Relaxed structures from a DFT study of Mo on Te's site beside a vacancy of Te across the layer in free-standing monolayer 2H-MoTe2

They can include metastable forms and reference structures, such as a clean host or a free molecule. Learned potentials proposed many of the starting structures, and made any amorphous part.

A slab (Mo37Te70, charge -1, net moment 1 μB), relaxed in r2SCAN+rVV10:
107
Lattice="21.2375 0 0 -10.6187 18.3922 0 0 0 20" pbc="T T F"
Te -1.748 5.207 8.096
Te -8.745 17.371 8.102
Te 3.401 1.98 8.248
Te 7.035 2.035 8.247
Te 10.622 2.049 8.24
Te 14.223 2.051 8.25
Te 8.807 5.095 8.233
Te 12.383 5.101 8.227
Te 15.946 5.107 8.204
Te 7.037 8.147 8.239
Te -3.536 8.203 8.221
Te 0.005 8.196 8.224
Te 10.593 8.167 8.216
Te 14.152 8.179 8.205
Te 1.781 11.241 8.245
Te 5.307 11.229 8.245
Te 8.835 11.248 8.23
Te 12.384 11.244 8.209
Te -5.299 11.253 8.208
Te -1.754 11.262 8.222
Te -7.055 14.304 8.214
Te -3.514 14.314 8.224
Te 0.025 14.318 8.237
Te 10.627 14.341 8.215
Te -5.288 17.373 8.241
Te -1.752 17.377 8.236
Te 5.314 17.375 8.195
Te 17.905 2.083 8.327
Te 1.599 4.916 8.334
Te 5.217 5.056 8.258
Te 3.491 8.106 8.255
Te 3.566 14.315 8.253
Te 7.112 14.357 8.254
Te 1.796 17.388 8.254
Te 8.968 17.531 8.311
Mo 10.627 0.009 10.034
Mo 14.208 0 10.042
Mo 0.309 0.105 10.022
Mo 5.232 3.008 10.039
Mo 8.83 3.059 10.029
Mo 12.411 3.061 10.024
Mo 15.996 3.11 10.02
Mo -1.518 3.302 10.029
Mo -3.528 6.136 9.986
Mo 3.441 6.055 10.047
Mo 7.027 6.098 10.029
Mo 10.596 6.126 10.013
Mo 14.167 6.141 10
Mo -0.12 6.187 10.041
Mo -1.756 9.227 10.016
Mo 1.755 9.194 10.039
Mo 5.275 9.169 10.033
Mo 8.828 9.187 10.015
Mo 12.375 9.194 10
Mo 15.914 9.216 10.002
Mo -7.073 12.257 10.003
Mo -3.532 12.27 10.014
Mo 0.007 12.277 10.03
Mo 3.549 12.262 10.037
Mo 7.08 12.281 10.028
Mo 10.627 12.276 10.004
Mo -5.286 15.319 10.017
Mo -1.749 15.332 10.029
Mo 1.787 15.335 10.038
Mo -8.82 15.351 9.989
Mo 5.326 15.371 10.043
Mo 8.91 15.379 10.023
Mo -7.086 18.338 10.042
Mo -3.523 18.384 10.036
Mo 1.571 2.799 10.139
Mo 6.988 18.345 10.057
Mo -0.252 1.878 11.512
Te 7.049 2.037 11.823
Te 10.627 2.056 11.818
Te 14.225 2.069 11.81
Te 17.905 2.102 11.762
Te 1.612 4.967 11.819
Te 5.236 5.061 11.818
Te 8.822 5.104 11.814
Te 12.392 5.117 11.796
Te 15.942 5.136 11.8
Te 3.499 8.119 11.825
Te -3.548 8.19 11.782
Te -0.017 8.212 11.842
Te 7.054 8.153 11.811
Te 10.606 8.172 11.8
Te 14.15 8.182 11.793
Te -5.309 11.246 11.802
Te 1.775 11.245 11.826
Te 5.316 11.23 11.82
Te 8.854 11.246 11.8
Te 12.387 11.239 11.793
Te -1.77 11.257 11.817
Te -7.071 14.298 11.794
Te -3.524 14.302 11.816
Te 0.017 14.314 11.828
Te 3.563 14.31 11.826
Te 10.65 14.323 11.795
Te 7.127 14.351 11.811
Te -5.282 17.348 11.824
Te -1.751 17.372 11.83
Te 1.789 17.389 11.822
Te 8.984 17.53 11.772
Te 3.447 1.982 11.874
Te -1.795 5.178 11.878
Te -8.8 17.348 11.87
Te 5.3 17.369 11.904

A slab (Mo37Te70, charge -1, net moment 3 μB), relaxed in r2SCAN+rVV10:
107
Lattice="21.2375 0 0 -10.6187 18.3922 0 0 0 20" pbc="T T F"
Te 1.875 5.399 7.813
Te -0.006 8.259 8.034
Te 17.686 1.931 8.126
Te -1.656 4.823 8.116
Te 15.955 5.045 8.148
Te 3.599 8.248 8.14
Te 10.61 2.033 8.2
Te 14.155 2.013 8.191
Te 5.363 5.064 8.196
Te 8.873 5.114 8.212
Te 12.406 5.105 8.186
Te -3.515 8.108 8.156
Te 7.11 8.194 8.215
Te 10.643 8.2 8.208
Te 14.174 8.175 8.19
Te -5.335 11.265 8.214
Te -1.801 11.252 8.182
Te 1.764 11.262 8.177
Te 5.328 11.264 8.21
Te 8.871 11.282 8.237
Te 12.392 11.295 8.243
Te -3.595 14.335 8.247
Te -0.041 14.309 8.204
Te 3.511 14.293 8.206
Te 7.078 14.323 8.238
Te 5.245 17.323 8.194
Te 1.726 17.351 8.204
Te 8.79 17.416 8.172
Te 7.032 2.03 8.271
Te -7.149 14.418 8.304
Te 10.626 14.396 8.271
Te -5.388 17.433 8.297
Te -1.824 17.377 8.253
Te -8.983 17.631 8.447
Te 3.211 2.17 8.673
Mo 0.588 3.368 9.148
Mo 0.062 6.208 9.759
Mo 19.514 2.599 9.941
Mo 17.761 6.006 9.902
Mo 3.597 6.16 9.879
Mo -1.736 9.16 9.927
Mo 1.752 9.175 9.918
Mo 10.604 -0.001 10.009
Mo 15.958 3.02 9.965
Mo 8.872 3.07 10.008
Mo 12.396 3.058 9.979
Mo 7.096 6.141 10.001
Mo 10.651 6.145 9.993
Mo 14.204 6.105 9.961
Mo -5.276 9.175 9.965
Mo 5.324 9.215 9.995
Mo 8.877 9.218 10.011
Mo 12.412 9.21 10.002
Mo -7.082 12.302 10.039
Mo -3.555 12.253 10.002
Mo -0.02 12.252 9.978
Mo 3.53 12.251 9.994
Mo 7.076 12.272 10.024
Mo 10.619 12.315 10.042
Mo -1.788 15.315 10.025
Mo 1.735 15.308 10.002
Mo 5.264 15.311 10.011
Mo 8.823 15.375 10.039
Mo 6.989 18.341 10.002
Mo 3.503 18.362 9.993
Mo 20.856 0.273 10.063
Mo 5.363 3.101 10.123
Mo -5.323 15.375 10.076
Mo 12.311 15.446 10.101
Mo -3.567 18.389 10.084
Mo 3.636 0.016 10.242
Mo 1.437 1.893 10.853
Te 1.715 4.762 11.327
Te -1.61 4.863 11.554
Te 16.01 5.07 11.732
Te -3.477 8.059 11.7
Te 0.014 8.076 11.706
Te 3.503 8.142 11.731
Te 10.649 2.049 11.794
Te 14.174 2.035 11.766
Te 17.709 1.971 11.832
Te 8.88 5.127 11.788
Te 12.436 5.108 11.767
Te 5.296 5.179 11.806
Te 7.095 8.193 11.791
Te 10.652 8.184 11.795
Te 14.207 8.15 11.76
Te -5.301 11.206 11.79
Te -1.772 11.177 11.756
Te 1.747 11.191 11.75
Te 5.295 11.238 11.804
Te 8.853 11.257 11.817
Te 12.397 11.253 11.814
Te -3.545 14.273 11.822
Te -0.018 14.268 11.8
Te 3.5 14.278 11.799
Te 7.05 14.318 11.813
Te -7.125 14.361 11.847
Te 5.235 17.339 11.81
Te -1.755 17.356 11.825
Te 1.745 17.352 11.797
Te 7.171 2.059 11.862
Te 10.577 14.36 11.856
Te 8.744 17.417 11.878
Te -9.04 17.614 11.886
Te -5.24 17.324 11.968
Te 3.84 1.992 12.187

A slab (Mo37Te70, charge -1, net moment 1 μB), relaxed in HSE06:
107
Lattice="21.0747 0 0 -10.5374 18.2512 0 0 0 20" pbc="T T F"
Te 1.847 5.35 7.86
Te -0.014 8.211 8.03
Te -1.665 4.804 8.139
Te 17.569 1.931 8.172
Te 10.545 2.015 8.211
Te 14.059 2.003 8.219
Te 5.337 5.034 8.184
Te 15.817 5.004 8.168
Te 8.806 5.068 8.233
Te 12.306 5.062 8.21
Te -3.499 8.053 8.174
Te 7.051 8.131 8.228
Te 10.556 8.13 8.217
Te 14.056 8.108 8.208
Te 3.57 8.178 8.151
Te -5.298 11.176 8.22
Te -1.787 11.17 8.193
Te 1.753 11.18 8.188
Te 5.287 11.184 8.207
Te 8.798 11.188 8.244
Te -0.033 14.204 8.208
Te 3.488 14.191 8.217
Te 7.024 14.212 8.248
Te 1.724 17.223 8.223
Te 5.215 17.2 8.214
Te 8.717 17.274 8.172
Te 7.002 2.012 8.279
Te 12.291 11.198 8.254
Te -3.563 14.224 8.258
Te -7.093 14.294 8.306
Te 10.54 14.272 8.274
Te -1.797 17.244 8.264
Te -5.331 17.289 8.281
Te -8.903 17.472 8.461
Te 3.185 2.172 8.717
Mo 0.554 3.259 9.046
Mo 0.03 6.183 9.757
Mo 17.599 5.968 9.916
Mo 3.596 6.109 9.887
Mo -1.722 9.09 9.929
Mo 1.728 9.104 9.916
Mo 10.533 0.004 10.018
Mo 19.385 2.628 9.974
Mo 8.824 3.028 10.015
Mo 12.305 3.032 9.996
Mo 15.846 3.007 9.99
Mo 7.034 6.093 10.003
Mo 10.567 6.101 10.003
Mo 14.091 6.056 9.977
Mo -5.247 9.11 9.972
Mo 8.811 9.144 10.013
Mo 12.306 9.132 10.009
Mo 5.276 9.166 9.99
Mo -7.029 12.2 10.039
Mo -3.535 12.156 10.003
Mo -0.018 12.168 9.978
Mo 3.513 12.161 9.993
Mo 7.018 12.174 10.023
Mo 10.531 12.216 10.043
Mo -1.763 15.197 10.026
Mo 1.725 15.19 10.007
Mo 5.23 15.199 10.015
Mo 8.761 15.254 10.04
Mo 3.488 18.224 10.008
Mo 6.955 18.204 10.016
Mo 20.699 0.221 10.066
Mo 5.339 3.109 10.097
Mo -5.289 15.258 10.069
Mo 12.214 15.303 10.096
Mo -3.542 18.233 10.079
Mo 3.626 0.002 10.213
Mo 1.401 1.86 10.804
Te 1.687 4.679 11.238
Te -1.619 4.876 11.569
Te 15.876 5.04 11.749
Te -3.458 8.012 11.698
Te 0.016 8.018 11.705
Te 3.48 8.084 11.717
Te -1.757 11.096 11.747
Te 1.737 11.106 11.738
Te 7.104 2.044 11.842
Te 10.572 2.029 11.805
Te 14.071 2.02 11.777
Te 5.253 5.145 11.81
Te 8.803 5.082 11.781
Te 12.332 5.069 11.774
Te 7.03 8.133 11.777
Te 10.561 8.119 11.8
Te 14.089 8.091 11.763
Te -5.265 11.124 11.789
Te 5.253 11.155 11.802
Te 8.78 11.166 11.81
Te 12.296 11.163 11.807
Te -7.068 14.244 11.836
Te -3.519 14.168 11.807
Te -0.014 14.161 11.799
Te 3.478 14.169 11.794
Te 6.999 14.202 11.805
Te 10.494 14.239 11.85
Te -1.741 17.223 11.818
Te 1.736 17.218 11.798
Te 5.206 17.206 11.812
Te 17.589 1.953 11.852
Te 8.677 17.261 11.885
Te -8.964 17.466 11.864
Te -5.205 17.191 11.958
Te 3.79 1.98 12.14

A slab (Mo37Te70, charge -1, net moment 1 μB), relaxed in HSE06:
107
Lattice="21.0747 0 0 -10.5374 18.2512 0 0 0 20" pbc="T T F"
Te 17.526 1.93 8.11
Te 3.58 1.975 8.1
Te 7.043 2.016 8.231
Te 10.545 2.017 8.206
Te 14.045 2.01 8.214
Te 15.839 5.045 8.215
Te 5.263 5.064 8.2
Te 8.792 5.077 8.204
Te 12.305 5.074 8.211
Te 0.001 8.119 8.186
Te 7.022 8.123 8.23
Te 10.548 8.139 8.214
Te 14.067 8.121 8.231
Te 5.267 11.145 8.236
Te -5.281 11.166 8.246
Te 8.791 11.194 8.23
Te 12.292 11.203 8.242
Te -0.007 14.171 8.234
Te 3.501 14.175 8.232
Te 7.03 14.226 8.246
Te -5.252 17.228 8.217
Te -1.747 17.217 8.22
Te 1.746 17.212 8.224
Te 5.25 17.214 8.236
Te 8.757 17.354 8.21
Te -1.667 4.882 8.321
Te 1.691 4.87 8.344
Te -3.482 8.056 8.262
Te 3.485 8.053 8.253
Te -1.767 11.131 8.255
Te 1.754 11.126 8.256
Te -3.526 14.193 8.251
Te -7.074 14.283 8.263
Te 10.537 14.297 8.252
Te -8.878 17.51 8.359
Mo 17.517 0.008 10.031
Mo 3.645 0.092 10.036
Mo 1.824 2.689 10.037
Mo 19.285 2.692 10.021
Mo 12.291 3.04 9.994
Mo 15.818 3.009 9.985
Mo 5.26 3.051 9.984
Mo 8.811 3.051 9.994
Mo 3.533 6.006 10.018
Mo 17.577 5.998 10.021
Mo 7.032 6.072 9.995
Mo 10.545 6.102 9.993
Mo 14.066 6.07 9.999
Mo 0.008 6.21 10.049
Mo -5.255 9.121 10.023
Mo -1.724 9.096 10.038
Mo 1.729 9.087 10.036
Mo 5.252 9.112 10.017
Mo 8.794 9.148 10.005
Mo 12.297 9.146 10.009
Mo -7.034 12.216 10.028
Mo -3.524 12.162 10.031
Mo -0.007 12.156 10.031
Mo 3.517 12.158 10.025
Mo 7.025 12.176 10.02
Mo 10.532 12.23 10.021
Mo -5.274 15.237 10.034
Mo -1.748 15.202 10.023
Mo 1.745 15.189 10.02
Mo 5.244 15.196 10.023
Mo -8.822 15.339 10.044
Mo 8.769 15.288 10.025
Mo -3.495 18.218 10.01
Mo 0 18.245 10.005
Mo 3.492 18.235 10.008
Mo 20.85 0.291 10.112
Mo -0.027 2.245 11.534
Te 1.705 4.865 11.737
Te 7.043 2.032 11.76
Te 10.545 2.028 11.788
Te 14.044 2.025 11.777
Te 17.525 1.984 11.849
Te -1.669 4.866 11.754
Te 15.81 5.032 11.788
Te 5.293 5.054 11.797
Te 8.796 5.076 11.78
Te 12.298 5.072 11.777
Te -3.494 8.049 11.795
Te 3.5 8.047 11.797
Te 7.033 8.109 11.78
Te 10.545 8.125 11.788
Te 14.054 8.105 11.788
Te -1.768 11.138 11.813
Te 1.76 11.134 11.806
Te 5.272 11.14 11.805
Te -5.284 11.158 11.809
Te 8.789 11.177 11.799
Te 12.286 11.187 11.797
Te -3.517 14.196 11.808
Te -0.005 14.181 11.815
Te 3.498 14.179 11.814
Te 7.025 14.215 11.801
Te -7.066 14.271 11.809
Te 10.525 14.277 11.808
Te -5.226 17.238 11.839
Te -1.741 17.232 11.804
Te 1.742 17.226 11.798
Te 5.226 17.219 11.807
Te -8.846 17.49 11.784
Te 3.595 2.024 11.87
Te 0.003 8.134 11.9
Te 8.746 17.314 11.865

A slab (Mo37Te70, charge -1, net moment 3 μB), relaxed in HSE06:
107
Lattice="21.0747 0 0 -10.5374 18.2512 0 0 0 20" pbc="T T F"
Te 1.865 5.363 7.815
Te -0.002 8.203 8.033
Te 17.534 1.904 8.125
Te -1.647 4.785 8.118
Te 15.83 5.005 8.147
Te 3.577 8.193 8.139
Te 10.53 2.017 8.205
Te 14.043 1.995 8.198
Te 5.337 5.026 8.2
Te 8.813 5.075 8.219
Te 12.313 5.067 8.192
Te -3.487 8.046 8.163
Te 7.062 8.135 8.22
Te 10.566 8.138 8.211
Te 14.066 8.114 8.195
Te -5.294 11.179 8.217
Te -1.788 11.167 8.186
Te 1.751 11.178 8.182
Te 5.29 11.18 8.212
Te 8.807 11.198 8.242
Te 12.298 11.209 8.249
Te -0.043 14.199 8.207
Te 3.48 14.181 8.212
Te 7.024 14.214 8.247
Te 1.708 17.215 8.21
Te 5.193 17.182 8.195
Te 8.714 17.278 8.179
Te 6.984 2.013 8.279
Te -3.569 14.226 8.255
Te -7.095 14.311 8.315
Te 10.546 14.287 8.275
Te -1.811 17.243 8.261
Te -5.345 17.302 8.306
Te -8.915 17.508 8.471
Te 3.197 2.16 8.691
Mo 0.577 3.352 9.155
Mo 0.066 6.168 9.751
Mo 19.345 2.556 9.936
Mo 17.619 5.954 9.896
Mo 3.587 6.123 9.869
Mo -1.718 9.09 9.922
Mo 1.743 9.106 9.913
Mo 10.522 0 10.009
Mo 8.81 3.046 10.009
Mo 12.299 3.036 9.978
Mo 15.832 3.002 9.96
Mo 7.049 6.098 10
Mo 10.574 6.102 9.992
Mo 14.099 6.057 9.959
Mo -5.236 9.106 9.962
Mo 5.286 9.148 9.991
Mo 8.815 9.148 10.008
Mo 12.317 9.139 10
Mo -7.025 12.205 10.038
Mo -3.529 12.158 10
Mo -0.02 12.16 9.975
Mo 3.505 12.155 9.991
Mo 7.022 12.175 10.022
Mo 10.539 12.223 10.041
Mo -1.773 15.196 10.025
Mo 1.717 15.187 10
Mo 5.217 15.193 10.01
Mo 8.76 15.252 10.04
Mo 3.472 18.215 9.991
Mo 6.915 18.188 10
Mo 7.001 -0.001 10.087
Mo 20.667 0.267 10.063
Mo 5.34 3.086 10.131
Mo -5.28 15.26 10.077
Mo 12.209 15.323 10.104
Mo 3.619 0.015 10.249
Mo 1.436 1.867 10.845
Te 1.713 4.73 11.308
Te -1.589 4.819 11.529
Te 15.89 5.031 11.725
Te -3.447 7.993 11.685
Te 0.018 8.013 11.694
Te 3.479 8.084 11.721
Te -1.758 11.089 11.745
Te 1.734 11.104 11.739
Te 17.564 1.949 11.821
Te 10.571 2.033 11.788
Te 14.065 2.018 11.753
Te 8.82 5.09 11.78
Te 12.345 5.07 11.758
Te 5.264 5.151 11.8
Te 7.046 8.136 11.781
Te 10.574 8.123 11.789
Te 14.101 8.088 11.751
Te -5.259 11.118 11.782
Te 5.256 11.152 11.796
Te 8.788 11.172 11.808
Te 12.303 11.167 11.804
Te -3.516 14.161 11.814
Te -0.018 14.156 11.793
Te 3.469 14.164 11.79
Te 6.994 14.206 11.803
Te -7.069 14.25 11.837
Te -1.738 17.22 11.818
Te 1.728 17.216 11.789
Te 5.183 17.2 11.806
Te 7.127 2.043 11.861
Te 10.493 14.248 11.853
Te 8.66 17.276 11.874
Te -8.973 17.474 11.882
Te -5.191 17.19 11.967
Te 3.821 1.976 12.185

A slab (Mo37Te70, charge -2), relaxed in r2SCAN+rVV10:
107
Lattice="21.2375 0 0 -10.6187 18.3922 0 0 0 20" pbc="T T F"
Te 1.855 5.35 7.83
Te -0.007 8.267 8.023
Te 17.685 1.947 8.125
Te -1.675 4.876 8.143
Te 10.609 2.03 8.201
Te 14.156 2.021 8.202
Te 15.943 5.048 8.156
Te 5.358 5.062 8.172
Te 8.862 5.104 8.221
Te 12.395 5.099 8.198
Te -3.523 8.124 8.156
Te 3.582 8.203 8.169
Te 7.097 8.183 8.216
Te 10.635 8.19 8.205
Te 14.169 8.171 8.2
Te -5.33 11.263 8.209
Te -1.793 11.256 8.187
Te 1.77 11.267 8.171
Te 5.321 11.259 8.194
Te 8.862 11.271 8.23
Te 12.39 11.286 8.242
Te -0.031 14.317 8.199
Te 3.519 14.303 8.204
Te 7.081 14.324 8.228
Te 5.266 17.34 8.198
Te 1.738 17.36 8.21
Te 8.807 17.43 8.154
Te 7.017 2.032 8.295
Te -3.584 14.339 8.253
Te -7.131 14.401 8.292
Te 10.624 14.383 8.257
Te -5.367 17.425 8.277
Te -1.811 17.38 8.254
Te -8.939 17.595 8.469
Te 3.188 2.166 8.657
Mo 0.534 3.364 9.198
Mo 0.084 6.251 9.773
Mo 19.492 2.685 9.927
Mo 17.729 6.041 9.911
Mo 3.619 6.097 9.905
Mo -1.734 9.161 9.928
Mo 1.73 9.192 9.916
Mo 10.613 0.003 10.015
Mo 15.96 3.024 9.977
Mo 8.879 3.056 10.013
Mo 12.388 3.051 9.99
Mo 7.077 6.13 10.001
Mo 10.641 6.146 9.996
Mo 14.195 6.099 9.97
Mo -5.279 9.185 9.969
Mo 5.316 9.228 9.988
Mo 8.873 9.208 10.006
Mo 12.4 9.203 10.001
Mo -7.074 12.294 10.033
Mo -3.555 12.253 10.001
Mo -0.006 12.266 9.975
Mo 3.538 12.256 9.986
Mo 7.066 12.269 10.012
Mo 10.61 12.309 10.032
Mo -1.77 15.32 10.026
Mo 1.743 15.312 10.001
Mo 5.276 15.319 10.004
Mo 8.828 15.375 10.025
Mo 3.516 18.369 9.998
Mo 7.018 18.358 10.001
Mo 20.919 0.211 10.074
Mo 5.319 3.152 10.096
Mo -5.323 15.376 10.073
Mo 12.325 15.4 10.091
Mo -3.565 18.361 10.085
Mo 3.684 0.012 10.228
Mo 1.409 1.847 10.802
Te 1.7 4.743 11.343
Te -1.62 4.92 11.531
Te 15.998 5.075 11.745
Te -3.482 8.082 11.71
Te 0.018 8.098 11.724
Te 3.498 8.128 11.706
Te -1.763 11.185 11.748
Te 1.757 11.201 11.747
Te 10.64 2.045 11.807
Te 14.175 2.037 11.773
Te 17.729 1.978 11.848
Te 7.124 2.067 11.832
Te 8.865 5.121 11.785
Te 12.422 5.105 11.772
Te 5.292 5.175 11.829
Te 7.081 8.189 11.781
Te 10.64 8.181 11.797
Te 14.199 8.153 11.76
Te -5.3 11.211 11.793
Te 5.292 11.239 11.801
Te 8.843 11.251 11.804
Te 12.39 11.251 11.802
Te -7.115 14.346 11.846
Te -3.538 14.278 11.815
Te -0.006 14.274 11.802
Te 3.513 14.284 11.791
Te 7.057 14.315 11.799
Te 10.572 14.349 11.846
Te 5.261 17.349 11.804
Te -1.747 17.358 11.83
Te 1.757 17.355 11.798
Te 8.758 17.408 11.876
Te -9.005 17.57 11.857
Te -5.233 17.319 11.978
Te 3.79 1.997 12.17

A slab (Mo37Te70, charge -2, net moment 2 μB), relaxed in r2SCAN+rVV10:
107
Lattice="21.2375 0 0 -10.6187 18.3922 0 0 0 20" pbc="T T F"
Te 1.887 5.37 7.813
Te 0.001 8.247 8.032
Te 17.675 1.925 8.125
Te -1.654 4.823 8.122
Te 10.611 2.029 8.195
Te 14.151 2.01 8.193
Te 15.957 5.041 8.151
Te 5.379 5.069 8.167
Te 8.875 5.11 8.22
Te 12.406 5.1 8.194
Te -3.511 8.102 8.16
Te 3.598 8.217 8.161
Te 7.109 8.192 8.217
Te 10.645 8.198 8.204
Te 14.177 8.172 8.195
Te -1.796 11.245 8.186
Te -5.332 11.263 8.212
Te 1.766 11.258 8.175
Te 5.324 11.264 8.197
Te 8.868 11.282 8.235
Te 12.392 11.295 8.242
Te -0.042 14.308 8.2
Te 3.507 14.292 8.205
Te 7.073 14.322 8.232
Te 1.722 17.35 8.206
Te 5.238 17.32 8.189
Te 8.781 17.413 8.165
Te 7.03 2.041 8.289
Te -3.596 14.34 8.25
Te -7.149 14.423 8.3
Te 10.623 14.4 8.264
Te -5.391 17.445 8.291
Te -1.823 17.379 8.252
Te -8.983 17.647 8.447
Te 3.206 2.202 8.689
Mo 0.572 3.355 9.15
Mo 0.076 6.205 9.763
Mo 19.501 2.584 9.941
Mo 17.762 6 9.906
Mo 3.646 6.117 9.896
Mo -1.729 9.15 9.929
Mo 1.743 9.179 9.917
Mo 10.605 0.001 10.011
Mo 12.392 3.048 9.982
Mo 15.951 3.016 9.967
Mo 8.89 3.059 10.011
Mo 7.091 6.138 10
Mo 14.209 6.1 9.964
Mo 10.655 6.15 9.994
Mo -5.272 9.176 9.966
Mo 5.325 9.234 9.99
Mo 8.884 9.217 10.007
Mo 12.411 9.209 10
Mo 3.534 12.249 9.989
Mo -7.079 12.304 10.034
Mo -3.555 12.253 10
Mo -0.014 12.256 9.976
Mo 7.066 12.273 10.018
Mo 10.617 12.32 10.036
Mo -1.782 15.318 10.024
Mo 1.731 15.304 10
Mo 5.26 15.312 10.007
Mo 8.818 15.371 10.033
Mo 6.977 18.333 10
Mo 3.502 18.357 9.993
Mo 20.838 0.27 10.059
Mo 5.351 3.164 10.104
Mo -5.329 15.385 10.071
Mo 12.307 15.448 10.094
Mo -3.569 18.377 10.083
Mo 3.641 0.03 10.237
Mo 1.421 1.884 10.852
Te 1.74 4.742 11.312
Te -1.597 4.854 11.552
Te 16.013 5.065 11.736
Te -3.472 8.055 11.7
Te 0.024 8.068 11.709
Te 3.513 8.134 11.711
Te -1.768 11.174 11.749
Te 1.751 11.189 11.748
Te 10.647 2.044 11.803
Te 14.17 2.029 11.768
Te 17.701 1.963 11.835
Te 7.145 2.073 11.839
Te 8.88 5.125 11.783
Te 12.435 5.104 11.765
Te 5.31 5.189 11.833
Te 14.208 8.15 11.758
Te 7.093 8.197 11.78
Te 10.652 8.185 11.796
Te -5.3 11.208 11.788
Te 5.293 11.24 11.805
Te 8.85 11.259 11.807
Te 12.396 11.257 11.805
Te -3.548 14.279 11.814
Te -0.018 14.267 11.8
Te 3.498 14.274 11.794
Te 7.047 14.315 11.807
Te -7.127 14.366 11.839
Te 10.575 14.363 11.849
Te 1.742 17.349 11.795
Te 5.23 17.334 11.811
Te -1.757 17.358 11.825
Te 8.736 17.41 11.875
Te -9.038 17.614 11.878
Te -5.247 17.336 11.968
Te 3.824 2.015 12.187

A slab (Mo37Te70, charge -2), relaxed in r2SCAN+rVV10:
107
Lattice="21.2375 0 0 -10.6187 18.3922 0 0 0 20" pbc="T T F"
Te 17.589 1.939 8.08
Te 3.695 2.01 8.085
Te 7.146 2.021 8.207
Te 10.631 2.022 8.197
Te 14.12 2.015 8.196
Te 5.32 5.101 8.214
Te 8.865 5.121 8.205
Te 12.397 5.117 8.203
Te 15.95 5.085 8.213
Te -0.002 8.133 8.207
Te 7.08 8.196 8.22
Te 10.628 8.216 8.21
Te 14.171 8.195 8.223
Te -1.781 11.2 8.248
Te 1.762 11.193 8.245
Te 5.302 11.23 8.231
Te -5.326 11.26 8.24
Te 8.858 11.299 8.223
Te 12.384 11.312 8.229
Te -3.551 14.297 8.237
Te -0.011 14.263 8.228
Te 3.518 14.272 8.222
Te 7.073 14.344 8.229
Te 10.616 14.447 8.245
Te -1.755 17.338 8.214
Te 1.75 17.33 8.211
Te 5.267 17.34 8.228
Te -5.28 17.369 8.217
Te 8.795 17.51 8.187
Te -1.693 4.906 8.31
Te 1.716 4.907 8.301
Te -3.518 8.112 8.252
Te 3.515 8.098 8.256
Te -7.134 14.421 8.252
Te -8.968 17.721 8.356
Mo 17.621 0.014 10.025
Mo 3.692 0.12 10.035
Mo 19.311 2.719 10.01
Mo 2.023 2.779 10.047
Mo 15.883 3.023 9.98
Mo 5.395 3.057 9.994
Mo 8.895 3.065 9.995
Mo 12.377 3.059 9.993
Mo 3.551 6.038 10.031
Mo 17.707 6.048 10.024
Mo 7.098 6.141 10
Mo 14.165 6.128 9.996
Mo 10.632 6.158 9.992
Mo 1.742 9.149 10.038
Mo -5.298 9.196 10.021
Mo -1.748 9.15 10.038
Mo 5.299 9.181 10.018
Mo 8.859 9.236 10.004
Mo 12.391 9.239 10.006
Mo -0.007 12.232 10.03
Mo 3.53 12.241 10.024
Mo -7.094 12.332 10.023
Mo -3.547 12.255 10.028
Mo 7.073 12.285 10.016
Mo 10.614 12.351 10.015
Mo -1.763 15.307 10.021
Mo 1.753 15.295 10.019
Mo 5.27 15.304 10.02
Mo -5.305 15.351 10.029
Mo 8.812 15.426 10.015
Mo -8.888 15.513 10.034
Mo -3.497 18.366 10.013
Mo 0.004 18.373 10.005
Mo 3.493 18.37 10.005
Mo 20.944 0.348 10.101
Mo 0.021 6.188 10.06
Mo -0.006 2.413 11.372
Te 7.152 2.036 11.794
Te 10.634 2.033 11.796
Te 14.124 2.03 11.791
Te -1.705 4.886 11.771
Te 1.752 4.911 11.8
Te 5.356 5.09 11.802
Te 8.874 5.12 11.783
Te 12.391 5.115 11.781
Te 15.918 5.068 11.785
Te -3.533 8.109 11.805
Te 3.532 8.105 11.803
Te 7.093 8.186 11.793
Te 10.627 8.203 11.789
Te 14.157 8.179 11.791
Te -1.784 11.209 11.818
Te 1.768 11.204 11.817
Te 5.31 11.229 11.807
Te -5.332 11.255 11.808
Te 8.859 11.287 11.799
Te 12.377 11.298 11.799
Te -3.545 14.3 11.816
Te -0.008 14.275 11.819
Te 3.517 14.278 11.82
Te 7.073 14.336 11.805
Te -7.132 14.412 11.805
Te 10.606 14.433 11.797
Te 1.749 17.343 11.809
Te 5.249 17.346 11.807
Te -5.261 17.373 11.836
Te -1.747 17.351 11.812
Te -8.946 17.712 11.765
Te 3.726 2.037 11.92
Te 17.594 1.997 11.87
Te -0.001 8.161 11.888
Te 8.798 17.472 11.866
